Relaxed structures: Fm-3m LiF(100) on P212121 As2O5(100)

9 cells of LiF(100) on 1 of As2O5(100), with [01-1] along [010]; the film is strained by +2.9% and +0.8% in the plane and −0.9% along its normal. The learned potential PET-MAD placed the film on the substrate, for up to three pairs of terminations. DFT then relaxed up to 6 Å on each side of the interface, with the rest of the substrate held and the rest of the film rigid, and the same atoms of each slab alone.

The interface (32 As, 81 F, 81 Li and 80 O atoms), relaxed in r2SCAN+rVV10:
274
Lattice="8.477 0 0 0 8.6553 0 0 0 51.2" pbc="T T F"
O 7.435 2.002 6.638
As 2.834 0.745 6.833
O 1.712 1.996 7.436
O 4.303 1.399 7.671
As 0.009 1.765 7.822
O 2.445 8.08 7.977
O 0.004 0.091 8.331
O 4.939 3.959 8.821
O 6.372 4.115 8.796
O 5.036 6.598 8.919
As 4.605 2.241 9.116
O 0.029 2.788 9.206
As 1.27 7.916 9.293
O 6.098 1.767 9.727
O 2.282 6.561 9.911
O 8.32 7.013 9.893
O 3.285 2.226 10.161
As 4.028 6.773 10.151
As 7.109 3.267 10.281
O 1.482 0.466 10.483
O 4.093 8.481 10.551
O 8.382 4.468 10.916
As 8.205 6.095 11.338
O 5.803 3.841 11.37
As 2.973 0.867 11.452
O 7.619 2.04 11.497
O 4.104 5.807 11.578
O 6.595 6.437 11.752
O 1.949 2.167 12.249
O 4.442 1.444 12.355
O 0.915 6.415 12.475
As 5.521 5.169 12.561
As 0.323 1.861 12.659
O 2.675 8.29 12.718
O 0.039 0.206 12.918
O 4.277 4.122 13.402
O 6.922 4.696 13.61
As 4.519 2.456 13.7
As 1.291 7.803 13.729
O 5.162 6.545 13.786
O 0.182 2.88 13.97
O 6.151 2.177 14.12
O 2.326 6.505 14.517
O 8.294 7.207 14.667
O 3.315 2.217 14.851
As 7.186 3.476 14.908
As 3.958 6.784 14.937
O 1.555 0.368 15.027
O 4.2 8.449 15.236
O 8.438 4.534 15.719
O 5.794 3.959 15.928
As 2.948 0.852 16.046
As 8.197 6.199 16.018
O 7.553 2.111 16.104
O 4.056 5.776 16.288
O 6.565 6.478 16.438
O 1.912 2.151 16.835
O 4.421 1.448 16.985
As 5.529 5.18 17.226
O 0.924 6.438 17.168
As 0.28 1.872 17.255
O 2.683 8.287 17.344
O 0.039 0.206 17.553
O 4.277 4.122 18.037
O 6.922 4.696 18.245
As 4.519 2.456 18.335
O 5.162 6.545 18.422
As 1.291 7.803 18.364
O 0.182 2.88 18.605
O 6.151 2.177 18.755
O 2.326 6.505 19.152
O 8.294 7.207 19.302
O 3.315 2.217 19.486
As 7.186 3.476 19.544
As 3.958 6.784 19.572
O 1.555 0.368 19.662
O 4.2 8.449 19.871
O 8.423 4.549 20.344
O 5.788 3.943 20.557
As 2.956 0.84 20.683
As 8.161 6.206 20.652
O 7.56 2.124 20.778
O 4.011 5.728 20.879
O 6.522 6.472 21.021
O 1.875 2.091 21.497
O 4.397 1.428 21.627
As 5.46 5.18 21.831
As 0.263 1.723 21.889
O 0.846 6.354 21.864
O 2.706 8.185 21.888
O 0.04 0.072 22.117
O 4.323 4.062 22.698
O 6.947 4.768 22.804
As 4.489 2.376 23.036
O 5.127 6.509 23.024
As 1.382 7.712 22.997
O 6.196 2.193 23.291
O 0.152 2.6 23.376
O 2.401 6.386 23.751
As 7.263 3.552 23.951
O 8.434 7.307 24.117
O 1.752 0.32 24.158
O 3.402 1.993 24.221
As 4.006 6.68 24.31
O 0.077 4.544 24.782
O 4.264 8.108 25.054
O 6.287 3.518 25.384
O 4.201 5.31 25.381
As 8.366 6.15 25.404
O 6.646 6.242 25.729
As 5.626 4.901 26.373
O 0.852 6.497 26.645
Li 0.396 6.943 28.612
F 7.342 5.467 28.704
F 4.554 5.589 28.744
Li 0.343 1.173 28.814
Li 3.149 1.184 28.784
Li 5.984 1.188 28.805
F 1.743 2.631 28.786
F 7.392 2.638 28.772
F 4.58 2.684 28.759
Li 0.366 4.069 28.842
Li 3.12 6.991 28.814
F 1.759 8.42 28.797
F 4.578 8.431 28.789
F 7.391 8.41 28.757
Li 3.113 4.065 28.867
F 1.78 5.468 28.888
Li 5.989 7.054 28.866
Li 6.017 4.004 28.963
Li 1.732 8.395 30.743
Li 7.419 8.397 30.738
F 0.327 1.191 30.767
F 3.16 1.205 30.766
F 5.982 1.205 30.761
Li 1.744 2.623 30.761
Li 4.554 2.625 30.776
Li 7.41 2.614 30.775
F 0.312 4.07 30.775
F 3.175 4.072 30.787
F 5.977 4.088 30.795
Li 1.732 5.537 30.776
Li 4.554 5.544 30.779
Li 7.413 5.541 30.754
F 0.318 6.956 30.751
F 3.164 6.975 30.777
F 5.986 6.964 30.765
Li 4.557 8.426 30.757
Li 0.328 1.19 32.737
Li 3.15 1.194 32.736
Li 5.98 1.193 32.734
F 1.738 2.636 32.735
F 4.566 2.635 32.741
F 7.391 2.633 32.739
Li 0.324 4.079 32.736
Li 3.153 4.079 32.74
Li 5.979 4.083 32.743
F 1.738 5.523 32.736
F 4.565 5.529 32.74
F 7.392 5.526 32.735
Li 0.324 6.967 32.73
Li 3.152 6.973 32.738
Li 5.981 6.971 32.736
F 1.737 8.407 32.731
F 4.567 8.412 32.734
F 7.391 8.408 32.73
F 0.324 1.196 34.703
F 3.15 1.196 34.703
F 5.975 1.196 34.703
Li 1.737 2.639 34.703
Li 4.562 2.639 34.703
Li 7.388 2.639 34.703
F 0.324 4.081 34.703
F 3.15 4.081 34.703
F 5.975 4.081 34.703
Li 1.737 5.524 34.703
Li 4.562 5.524 34.703
Li 7.388 5.524 34.703
F 0.324 6.966 34.703
F 3.15 6.966 34.703
F 5.975 6.966 34.703
Li 1.737 8.409 34.703
Li 4.562 8.409 34.703
Li 7.388 8.409 34.703
Li 0.324 1.196 36.667
Li 3.15 1.196 36.667
Li 5.975 1.196 36.667
F 1.737 2.639 36.667
F 4.562 2.639 36.667
F 7.388 2.639 36.667
Li 0.324 4.081 36.667
Li 3.15 4.081 36.667
Li 5.975 4.081 36.667
F 1.737 5.524 36.667
F 4.562 5.524 36.667
F 7.388 5.524 36.667
Li 0.324 6.966 36.667
Li 3.15 6.966 36.667
Li 5.975 6.966 36.667
F 1.737 8.409 36.667
F 4.562 8.409 36.667
F 7.388 8.409 36.667
F 0.324 1.196 38.632
F 3.15 1.196 38.632
F 5.975 1.196 38.632
Li 1.737 2.639 38.632
Li 4.562 2.639 38.632
Li 7.388 2.639 38.632
F 0.324 4.081 38.632
F 3.15 4.081 38.632
F 5.975 4.081 38.632
Li 1.737 5.524 38.632
Li 4.562 5.524 38.632
Li 7.388 5.524 38.632
F 0.324 6.966 38.632
F 3.15 6.966 38.632
F 5.975 6.966 38.632
Li 1.737 8.409 38.632
Li 4.562 8.409 38.632
Li 7.388 8.409 38.632
Li 0.324 1.196 40.596
Li 3.15 1.196 40.596
Li 5.975 1.196 40.596
F 1.737 2.639 40.596
F 4.562 2.639 40.596
F 7.388 2.639 40.596
Li 0.324 4.081 40.596
Li 3.15 4.081 40.596
Li 5.975 4.081 40.596
F 1.737 5.524 40.596
F 4.562 5.524 40.596
F 7.388 5.524 40.596
Li 0.324 6.966 40.596
Li 3.15 6.966 40.596
Li 5.975 6.966 40.596
F 1.737 8.409 40.596
F 4.562 8.409 40.596
F 7.388 8.409 40.596
F 0.327 1.195 42.564
F 3.152 1.195 42.564
F 5.978 1.195 42.564
Li 1.742 2.641 42.576
Li 4.568 2.641 42.576
Li 7.394 2.641 42.576
F 0.327 4.08 42.564
F 3.152 4.08 42.564
F 5.978 4.08 42.564
Li 1.742 5.526 42.576
Li 4.568 5.526 42.576
Li 7.394 5.526 42.576
F 0.327 6.965 42.564
F 3.152 6.965 42.564
F 5.978 6.965 42.564
Li 1.742 8.411 42.576
Li 4.568 8.411 42.576
Li 7.394 8.411 42.576
Li 0.325 1.194 44.49
Li 3.151 1.194 44.49
Li 5.977 1.194 44.49
Li 0.325 4.079 44.49
Li 3.151 4.079 44.49
Li 5.977 4.079 44.49
Li 0.325 6.965 44.49
Li 3.151 6.965 44.49
Li 5.977 6.965 44.49
F 1.742 2.638 44.571
F 4.567 2.638 44.571
F 7.393 2.638 44.571
F 1.742 5.523 44.571
F 4.567 5.523 44.571
F 7.393 5.523 44.571
F 1.742 8.408 44.571
F 4.567 8.408 44.571
F 7.393 8.408 44.571

The strained slab of Fm-3m LiF(100) alone (81 F and 81 Li atoms), relaxed in r2SCAN+rVV10:
162
Lattice="8.477 0 0 0 8.6553 0 0 0 30.24" pbc="T T F"
F 2.777 2.005 7.232
F 5.603 2.006 7.232
F 8.428 2.006 7.233
F 2.777 4.891 7.232
F 5.603 4.891 7.232
F 8.429 4.891 7.232
F 2.777 7.775 7.231
F 5.603 7.776 7.232
F 8.428 7.776 7.232
Li 1.361 0.562 7.293
Li 4.187 0.562 7.291
Li 7.014 0.561 7.291
Li 1.36 3.448 7.291
Li 4.187 3.446 7.292
Li 7.011 3.448 7.292
Li 1.364 6.333 7.29
Li 4.188 6.333 7.291
Li 7.014 6.333 7.292
F 1.364 0.563 9.223
F 4.189 0.563 9.224
F 7.016 0.563 9.223
Li 2.774 2.005 9.211
Li 5.601 2.004 9.211
Li 8.425 2.006 9.211
F 1.364 3.448 9.224
F 4.189 3.449 9.224
F 7.015 3.448 9.224
Li 2.775 4.888 9.211
Li 5.6 4.89 9.212
Li 8.426 4.891 9.211
F 1.364 6.334 9.224
F 4.19 6.334 9.224
F 7.016 6.334 9.224
Li 2.774 7.776 9.211
Li 5.599 7.774 9.211
Li 8.425 7.776 9.211
Li 1.36 0.562 11.191
Li 4.186 0.565 11.191
Li 7.012 0.561 11.19
F 2.776 2.006 11.19
F 5.601 2.006 11.189
F 8.427 2.006 11.189
Li 1.36 3.448 11.19
Li 4.185 3.45 11.19
Li 7.012 3.448 11.191
F 2.776 4.892 11.189
F 5.601 4.892 11.189
F 8.427 4.891 11.189
Li 1.362 6.333 11.19
Li 4.186 6.335 11.19
Li 7.012 6.334 11.19
F 2.776 7.776 11.19
F 5.602 7.777 11.19
F 8.427 7.777 11.19
F 1.362 0.565 13.158
F 4.187 0.565 13.158
F 7.013 0.565 13.158
Li 2.775 2.007 13.158
Li 5.6 2.007 13.158
Li 8.426 2.007 13.158
F 1.362 3.45 13.158
F 4.187 3.45 13.158
F 7.013 3.45 13.158
Li 2.775 4.892 13.158
Li 5.6 4.892 13.158
Li 8.426 4.892 13.158
F 1.362 6.335 13.158
F 4.187 6.335 13.158
F 7.013 6.335 13.158
Li 2.775 7.777 13.158
Li 5.6 7.777 13.158
Li 8.426 7.777 13.158
Li 1.362 0.565 15.123
Li 4.187 0.565 15.123
Li 7.013 0.565 15.123
F 2.775 2.007 15.123
F 5.6 2.007 15.123
F 8.426 2.007 15.123
Li 1.362 3.45 15.123
Li 4.187 3.45 15.123
Li 7.013 3.45 15.123
F 2.775 4.892 15.123
F 5.6 4.892 15.123
F 8.426 4.892 15.123
Li 1.362 6.335 15.123
Li 4.187 6.335 15.123
Li 7.013 6.335 15.123
F 2.775 7.777 15.123
F 5.6 7.777 15.123
F 8.426 7.777 15.123
F 1.362 0.565 17.087
F 4.187 0.565 17.087
F 7.013 0.565 17.087
Li 2.775 2.007 17.087
Li 5.6 2.007 17.087
Li 8.426 2.007 17.087
F 1.362 3.45 17.087
F 4.187 3.45 17.087
F 7.013 3.45 17.087
Li 2.775 4.892 17.087
Li 5.6 4.892 17.087
Li 8.426 4.892 17.087
F 1.362 6.335 17.087
F 4.187 6.335 17.087
F 7.013 6.335 17.087
Li 2.775 7.777 17.087
Li 5.6 7.777 17.087
Li 8.426 7.777 17.087
Li 1.362 0.565 19.052
Li 4.187 0.565 19.052
Li 7.013 0.565 19.052
F 2.775 2.007 19.052
F 5.6 2.007 19.052
F 8.426 2.007 19.052
Li 1.362 3.45 19.052
Li 4.187 3.45 19.052
Li 7.013 3.45 19.052
F 2.775 4.892 19.052
F 5.6 4.892 19.052
F 8.426 4.892 19.052
Li 1.362 6.335 19.052
Li 4.187 6.335 19.052
Li 7.013 6.335 19.052
F 2.775 7.777 19.052
F 5.6 7.777 19.052
F 8.426 7.777 19.052
F 1.364 0.564 21.019
F 4.19 0.564 21.019
F 7.016 0.564 21.019
Li 2.78 2.01 21.031
Li 5.606 2.01 21.031
Li 8.431 2.01 21.031
F 1.364 3.449 21.019
F 4.19 3.449 21.019
F 7.016 3.449 21.019
Li 2.78 4.895 21.031
Li 5.606 4.895 21.031
Li 8.431 4.895 21.031
F 1.364 6.334 21.019
F 4.19 6.334 21.019
F 7.016 6.334 21.019
Li 2.78 7.78 21.031
Li 5.606 7.78 21.031
Li 8.431 7.78 21.031
Li 1.363 0.563 22.946
Li 4.189 0.563 22.946
Li 7.014 0.563 22.946
Li 1.363 3.448 22.946
Li 4.189 3.448 22.946
Li 7.014 3.448 22.946
Li 1.363 6.333 22.946
Li 4.189 6.333 22.946
Li 7.014 6.333 22.946
F 2.779 2.006 23.026
F 5.605 2.006 23.026
F 8.431 2.006 23.026
F 2.779 4.892 23.026
F 5.605 4.892 23.026
F 8.431 4.892 23.026
F 2.779 7.777 23.026
F 5.605 7.777 23.026
F 8.431 7.777 23.026

The interface (32 As, 81 F, 81 Li and 80 O atoms), relaxed in r2SCAN+rVV10:
274
Lattice="8.477 0 0 0 8.6553 0 0 0 51.2" pbc="T T F"
O 8.243 7.532 6.525
As 7.152 3.604 6.85
O 8.374 4.795 7.357
As 8.109 6.497 7.734
O 7.863 2.22 7.798
O 5.812 4.053 7.937
O 6.463 6.48 8.35
O 4.455 1.481 8.752
O 2.019 0.059 8.917
O 1.855 1.462 9.062
O 0.737 6.538 9.056
As 0.133 1.795 9.26
As 5.693 5.181 9.304
O 8.089 0.258 9.719
O 4.34 4.175 9.924
As 4.524 2.396 10.065
O 4.891 6.612 10.062
As 1.076 7.853 10.268
O 0.18 3.012 10.429
O 6.987 4.863 10.355
O 6.204 2.307 10.582
O 2.277 6.564 10.902
O 8.23 7.183 11.286
O 3.416 2.224 11.368
As 3.874 6.798 11.412
As 7.193 3.47 11.513
O 1.51 0.391 11.565
O 4.178 8.437 11.721
O 8.459 4.493 12.352
As 2.953 0.875 12.543
O 5.804 3.92 12.528
O 7.585 2.065 12.607
As 8.188 6.153 12.607
O 4.058 5.778 12.731
O 6.565 6.478 12.974
O 1.912 2.151 13.371
O 4.421 1.448 13.521
O 0.924 6.438 13.705
As 0.28 1.872 13.791
As 5.529 5.18 13.762
O 2.683 8.287 13.881
O 0.039 0.206 14.089
O 4.277 4.122 14.573
O 6.922 4.696 14.782
As 4.519 2.456 14.872
As 1.291 7.803 14.9
O 5.162 6.545 14.958
O 0.182 2.88 15.142
O 6.151 2.177 15.291
O 2.326 6.505 15.688
O 8.294 7.207 15.838
O 3.315 2.217 16.022
As 7.186 3.476 16.08
As 3.958 6.784 16.108
O 1.555 0.368 16.198
O 4.2 8.449 16.407
O 8.438 4.534 16.89
O 5.794 3.959 17.099
As 2.948 0.852 17.218
As 8.197 6.199 17.189
O 7.553 2.111 17.275
O 4.056 5.776 17.459
O 6.565 6.478 17.609
O 1.912 2.151 18.006
O 4.421 1.448 18.156
O 0.924 6.438 18.34
As 0.28 1.872 18.426
As 5.529 5.18 18.397
O 2.683 8.287 18.516
O 0.039 0.206 18.725
O 4.277 4.122 19.208
O 6.922 4.696 19.417
As 4.519 2.456 19.507
As 1.291 7.803 19.535
O 5.162 6.545 19.593
O 0.182 2.88 19.777
O 6.151 2.177 19.927
O 2.317 6.543 20.324
O 8.309 7.222 20.565
O 3.35 2.279 20.699
As 3.952 6.856 20.683
O 1.571 0.419 20.756
As 7.18 3.444 20.753
O 4.224 8.513 20.961
O 8.404 4.537 21.568
O 5.74 3.934 21.727
As 2.942 0.881 21.792
O 7.619 2.1 21.928
As 8.101 6.179 21.86
O 3.985 5.806 21.98
O 6.502 6.408 22.331
O 1.933 2.027 22.705
O 4.38 1.371 22.903
O 2.738 8.114 22.916
As 5.305 5.145 22.998
As 0.255 1.876 23.216
O 0.634 6.328 23.232
O 0.09 0.099 23.263
O 3.827 4.132 23.587
As 1.432 7.756 23.949
As 4.304 2.589 24.064
O 5.01 6.507 24.175
O 6.03 2.891 24.344
O 6.269 4.313 24.348
O 0.156 2.731 24.567
O 2.286 6.475 24.9
O 1.446 0.175 25.334
O 3.44 2.186 25.472
As 3.918 6.59 25.489
O 4.101 8.301 25.825
As 2.783 0.733 26.384
O 4.194 5.583 26.711
Li 4.813 5.9 28.671
F 0.614 7.416 28.85
F 6.263 7.412 28.834
F 3.386 7.494 28.811
Li 7.673 0.189 28.904
F 0.656 1.627 28.853
F 6.284 1.626 28.857
F 3.495 1.659 28.869
Li 4.867 3.112 28.933
Li 7.679 3.084 28.883
F 0.612 4.522 28.872
F 6.27 4.503 28.86
Li 2.031 5.931 28.906
Li 7.658 5.953 28.9
Li 4.908 0.176 28.957
Li 2.024 3.121 28.967
F 3.405 4.477 28.974
Li 1.97 0.171 29.052
F 7.686 0.191 30.847
Li 6.281 1.643 30.842
F 7.686 3.074 30.849
Li 0.607 4.524 30.845
Li 6.252 4.537 30.823
F 4.846 5.976 30.84
F 7.675 5.966 30.848
Li 3.457 7.388 30.837
Li 6.251 7.378 30.82
F 2.029 0.199 30.89
F 4.858 0.189 30.859
Li 0.607 1.649 30.862
Li 3.46 1.651 30.867
F 2.02 3.064 30.882
F 4.87 3.071 30.874
Li 3.456 4.537 30.863
F 2.021 5.982 30.855
Li 0.598 7.389 30.855
Li 2.031 0.193 32.831
Li 4.86 0.19 32.822
Li 7.678 0.191 32.82
F 0.612 1.636 32.829
F 3.448 1.637 32.83
F 6.273 1.634 32.822
Li 2.028 3.079 32.828
Li 4.863 3.08 32.826
Li 7.678 3.082 32.82
F 0.614 4.525 32.821
F 3.442 4.525 32.824
F 6.269 4.525 32.819
Li 2.028 5.968 32.822
Li 4.857 5.968 32.816
Li 7.675 5.963 32.823
F 0.612 7.405 32.825
F 3.444 7.406 32.824
F 6.268 7.405 32.819
F 2.03 0.194 34.791
F 4.855 0.194 34.791
F 7.681 0.194 34.791
Li 0.617 1.637 34.791
Li 3.442 1.637 34.791
Li 6.268 1.637 34.791
F 2.03 3.079 34.791
F 4.855 3.079 34.791
F 7.681 3.079 34.791
Li 0.617 4.522 34.791
Li 3.442 4.522 34.791
Li 6.268 4.522 34.791
F 2.03 5.964 34.791
F 4.855 5.964 34.791
F 7.681 5.964 34.791
Li 0.617 7.407 34.791
Li 3.442 7.407 34.791
Li 6.268 7.407 34.791
Li 2.03 0.194 36.756
Li 4.855 0.194 36.756
Li 7.681 0.194 36.756
F 0.617 1.637 36.756
F 3.442 1.637 36.756
F 6.268 1.637 36.756
Li 2.03 3.079 36.756
Li 4.855 3.079 36.756
Li 7.681 3.079 36.756
F 0.617 4.522 36.756
F 3.442 4.522 36.756
F 6.268 4.522 36.756
Li 2.03 5.964 36.756
Li 4.855 5.964 36.756
Li 7.681 5.964 36.756
F 0.617 7.407 36.756
F 3.442 7.407 36.756
F 6.268 7.407 36.756
F 2.03 0.194 38.72
F 4.855 0.194 38.72
F 7.681 0.194 38.72
Li 0.617 1.637 38.72
Li 3.442 1.637 38.72
Li 6.268 1.637 38.72
F 2.03 3.079 38.72
F 4.855 3.079 38.72
F 7.681 3.079 38.72
Li 0.617 4.522 38.72
Li 3.442 4.522 38.72
Li 6.268 4.522 38.72
F 2.03 5.964 38.72
F 4.855 5.964 38.72
F 7.681 5.964 38.72
Li 0.617 7.407 38.72
Li 3.442 7.407 38.72
Li 6.268 7.407 38.72
Li 2.03 0.194 40.685
Li 4.855 0.194 40.685
Li 7.681 0.194 40.685
F 0.617 1.637 40.685
F 3.442 1.637 40.685
F 6.268 1.637 40.685
Li 2.03 3.079 40.685
Li 4.855 3.079 40.685
Li 7.681 3.079 40.685
F 0.617 4.522 40.685
F 3.442 4.522 40.685
F 6.268 4.522 40.685
Li 2.03 5.964 40.685
Li 4.855 5.964 40.685
Li 7.681 5.964 40.685
F 0.617 7.407 40.685
F 3.442 7.407 40.685
F 6.268 7.407 40.685
F 2.032 0.193 42.652
F 4.858 0.193 42.652
F 7.684 0.193 42.652
Li 0.622 1.639 42.664
Li 3.448 1.639 42.664
Li 6.274 1.639 42.664
F 2.032 3.078 42.652
F 4.858 3.078 42.652
F 7.684 3.078 42.652
Li 0.622 4.524 42.664
Li 3.448 4.524 42.664
Li 6.274 4.524 42.664
F 2.032 5.963 42.652
F 4.858 5.963 42.652
F 7.684 5.963 42.652
Li 0.622 7.41 42.664
Li 3.448 7.41 42.664
Li 6.274 7.41 42.664
Li 2.031 0.193 44.579
Li 4.857 0.193 44.579
Li 7.682 0.193 44.579
Li 2.031 3.078 44.579
Li 4.857 3.078 44.579
Li 7.682 3.078 44.579
Li 2.031 5.963 44.579
Li 4.857 5.963 44.579
Li 7.682 5.963 44.579
F 0.622 1.636 44.659
F 3.447 1.636 44.659
F 6.273 1.636 44.659
F 0.622 4.521 44.659
F 3.447 4.521 44.659
F 6.273 4.521 44.659
F 0.622 7.406 44.659
F 3.447 7.406 44.659
F 6.273 7.406 44.659

The interface (32 As, 81 F, 81 Li and 80 O atoms), relaxed in r2SCAN+rVV10:
274
Lattice="8.477 0 0 0 8.6553 0 0 0 50.4" pbc="T T F"
O 7.46 2.212 6.613
O 1.593 1.236 7.508
O 4.351 1.168 7.56
O 1.888 8.498 7.708
As 8.322 1.661 7.848
As 5.561 5.019 7.88
O 4.284 3.909 8.477
O 8.014 0.108 8.574
As 4.475 2.191 8.786
O 4.971 6.494 8.834
O 6.882 4.634 8.956
O 0.086 2.736 9.181
As 1.028 7.979 9.208
O 6.08 2.087 9.447
O 2.28 6.628 9.462
O 8.324 6.819 9.793
O 3.3 2.152 10.068
As 3.882 6.777 10.083
As 7.144 3.337 10.171
O 4.11 8.427 10.431
O 1.429 0.397 10.451
O 8.43 4.377 11.047
O 5.777 3.91 11.216
As 2.971 0.901 11.321
As 8.202 6.02 11.299
O 7.524 2.022 11.398
O 4.021 5.786 11.441
O 6.591 6.431 11.656
O 1.916 2.174 12.125
O 4.447 1.439 12.239
O 0.958 6.446 12.342
As 0.282 1.867 12.518
As 5.522 5.154 12.455
O 2.687 8.304 12.595
O 0.039 0.206 12.797
O 4.277 4.122 13.281
O 6.922 4.696 13.489
As 4.519 2.456 13.579
As 1.291 7.803 13.608
O 5.162 6.545 13.665
O 0.182 2.88 13.849
O 6.151 2.177 13.999
O 2.326 6.505 14.396
O 8.294 7.207 14.546
O 3.315 2.217 14.73
As 7.186 3.476 14.787
As 3.958 6.784 14.816
O 1.555 0.368 14.906
O 4.2 8.449 15.115
O 8.438 4.534 15.598
O 5.794 3.959 15.807
As 2.948 0.852 15.925
As 8.197 6.199 15.897
O 7.553 2.111 15.983
O 4.056 5.776 16.167
O 6.565 6.478 16.317
O 1.912 2.151 16.714
O 4.421 1.448 16.864
O 0.924 6.438 17.047
As 0.28 1.872 17.134
As 5.529 5.18 17.105
O 2.683 8.287 17.224
O 0.039 0.206 17.432
O 4.277 4.122 17.916
O 6.922 4.696 18.125
As 4.519 2.456 18.215
As 1.291 7.803 18.243
O 5.162 6.545 18.301
O 0.182 2.88 18.485
O 6.151 2.177 18.634
O 2.326 6.505 19.031
O 8.294 7.207 19.181
O 3.315 2.217 19.365
As 7.186 3.476 19.423
O 1.555 0.368 19.541
As 3.958 6.784 19.451
O 4.2 8.449 19.75
O 8.434 4.527 20.21
O 5.809 3.964 20.46
As 8.209 6.186 20.515
As 2.946 0.836 20.568
O 7.559 2.129 20.654
O 4.065 5.768 20.785
O 6.594 6.472 20.967
O 1.896 2.118 21.372
O 4.397 1.447 21.528
O 1.003 6.369 21.583
As 0.278 1.765 21.763
As 5.523 5.202 21.756
O 2.711 8.234 21.804
O 0.064 0.11 21.963
O 4.326 4.106 22.596
O 6.952 4.711 22.775
As 1.333 7.692 22.823
As 4.582 2.44 22.871
O 5.163 6.525 22.949
O 6.211 2.178 23.219
O 0.21 2.641 23.234
O 2.422 6.445 23.597
O 8.367 7.106 23.703
O 1.596 0.345 24.027
As 7.346 3.529 23.976
O 3.534 2.208 24.178
As 4.021 6.641 24.216
O 4.208 8.333 24.535
O 0.161 4.571 24.725
As 2.893 0.764 25.12
As 8.397 6.23 25.189
O 6.676 3.207 25.455
O 4.264 5.687 25.524
O 6.908 6.495 25.863
O 1.27 6.712 26.039
Li 6.995 3.433 27.819
Li 4.215 6.289 27.8
F 2.782 2.021 27.917
F 5.58 1.981 27.931
F 8.449 1.997 27.904
F 8.431 4.877 27.892
Li 6.927 6.322 27.898
F 2.829 7.849 27.926
Li 1.363 0.579 28.044
Li 6.992 0.586 27.963
Li 1.36 3.46 27.982
Li 4.203 3.463 27.974
F 2.783 4.865 27.962
F 5.595 4.858 27.972
Li 1.441 6.303 27.957
F 5.588 7.809 27.965
F 8.437 7.833 27.958
Li 4.233 0.556 28.079
F 1.378 0.573 29.932
F 7.028 0.568 29.915
Li 2.784 2.022 29.929
Li 5.621 2.027 29.912
Li 8.418 2.023 29.897
F 1.365 3.448 29.915
F 4.193 3.438 29.929
F 7.025 3.441 29.902
Li 2.801 4.9 29.909
Li 5.611 4.887 29.899
Li 8.413 4.89 29.875
F 1.376 6.341 29.903
F 4.195 6.333 29.912
F 7.027 6.334 29.902
Li 2.806 7.762 29.91
Li 5.608 7.751 29.908
Li 8.432 7.763 29.922
F 4.196 0.576 29.954
Li 1.372 0.566 31.886
Li 4.2 0.565 31.891
Li 7.024 0.565 31.882
F 2.782 2.011 31.892
F 5.615 2.009 31.887
F 8.434 2.008 31.883
Li 4.198 3.45 31.888
Li 1.366 3.454 31.882
Li 7.026 3.451 31.878
F 2.784 4.893 31.883
F 5.612 4.891 31.88
F 8.435 4.894 31.876
Li 1.373 6.33 31.879
Li 4.199 6.332 31.88
Li 7.024 6.329 31.88
F 2.785 7.773 31.886
F 5.614 7.773 31.883
F 8.436 7.774 31.882
F 1.373 0.564 33.851
F 4.198 0.564 33.851
F 7.024 0.564 33.851
Li 2.785 2.007 33.851
Li 5.611 2.007 33.851
Li 8.437 2.007 33.851
F 1.373 3.449 33.851
F 4.198 3.449 33.851
F 7.024 3.449 33.851
Li 2.785 4.892 33.851
Li 5.611 4.892 33.851
Li 8.437 4.892 33.851
F 1.373 6.334 33.851
F 4.198 6.334 33.851
F 7.024 6.334 33.851
Li 2.785 7.777 33.851
Li 5.611 7.777 33.851
Li 8.437 7.777 33.851
Li 1.373 0.564 35.815
Li 4.198 0.564 35.815
Li 7.024 0.564 35.815
F 2.785 2.007 35.815
F 5.611 2.007 35.815
F 8.437 2.007 35.815
Li 1.373 3.449 35.815
Li 4.198 3.449 35.815
Li 7.024 3.449 35.815
F 2.785 4.892 35.815
F 5.611 4.892 35.815
F 8.437 4.892 35.815
Li 1.373 6.334 35.815
Li 4.198 6.334 35.815
Li 7.024 6.334 35.815
F 2.785 7.777 35.815
F 5.611 7.777 35.815
F 8.437 7.777 35.815
F 1.373 0.564 37.78
F 4.198 0.564 37.78
F 7.024 0.564 37.78
Li 2.785 2.007 37.78
Li 5.611 2.007 37.78
Li 8.437 2.007 37.78
F 1.373 3.449 37.78
F 4.198 3.449 37.78
F 7.024 3.449 37.78
Li 2.785 4.892 37.78
Li 5.611 4.892 37.78
Li 8.437 4.892 37.78
F 1.373 6.334 37.78
F 4.198 6.334 37.78
F 7.024 6.334 37.78
Li 2.785 7.777 37.78
Li 5.611 7.777 37.78
Li 8.437 7.777 37.78
Li 1.373 0.564 39.745
Li 4.198 0.564 39.745
Li 7.024 0.564 39.745
F 2.785 2.007 39.745
F 5.611 2.007 39.745
F 8.437 2.007 39.745
Li 1.373 3.449 39.745
Li 4.198 3.449 39.745
Li 7.024 3.449 39.745
F 2.785 4.892 39.745
F 5.611 4.892 39.745
F 8.437 4.892 39.745
Li 1.373 6.334 39.745
Li 4.198 6.334 39.745
Li 7.024 6.334 39.745
F 2.785 7.777 39.745
F 5.611 7.777 39.745
F 8.437 7.777 39.745
F 1.375 0.563 41.712
F 4.201 0.563 41.712
F 7.026 0.563 41.712
Li 2.791 2.009 41.724
Li 5.616 2.009 41.724
Li 8.442 2.009 41.724
F 1.375 3.448 41.712
F 4.201 3.448 41.712
F 7.026 3.448 41.712
Li 2.791 4.894 41.724
Li 5.616 4.894 41.724
Li 8.442 4.894 41.724
F 1.375 6.333 41.712
F 4.201 6.333 41.712
F 7.026 6.333 41.712
Li 2.791 7.779 41.724
Li 5.616 7.779 41.724
Li 8.442 7.779 41.724
Li 1.374 0.562 43.639
Li 4.199 0.562 43.639
Li 7.025 0.562 43.639
Li 1.374 3.447 43.639
Li 4.199 3.447 43.639
Li 7.025 3.447 43.639
Li 1.374 6.333 43.639
Li 4.199 6.333 43.639
Li 7.025 6.333 43.639
F 2.79 2.006 43.719
F 5.616 2.006 43.719
F 8.442 2.006 43.719
F 2.79 4.891 43.719
F 5.616 4.891 43.719
F 8.442 4.891 43.719
F 2.79 7.776 43.719
F 5.616 7.776 43.719
F 8.442 7.776 43.719
